Relaxed crystal structures

NbIrSn (F-43m), relaxed in r2SCAN:
{"group": "F-43m", "cell": {"a": 6.202}, "sites": [["Nb", "4a", 0, 0, 0], ["Sn", "4b", 0.5, 0.5, 0.5], ["Ir", "4c", 0.25, 0.25, 0.25]]}

RbNbO2 (P63/mmc), relaxed in r2SCAN:
{"group": "P6_3/mmc", "cell": {"a": 3.056, "c": 13.439}, "sites": [["Rb", "2a", 0, 0, 0], ["Nb", "2d", "1/3", "2/3", 0.75], ["O", "4f", "1/3", "2/3", 0.1557]]}
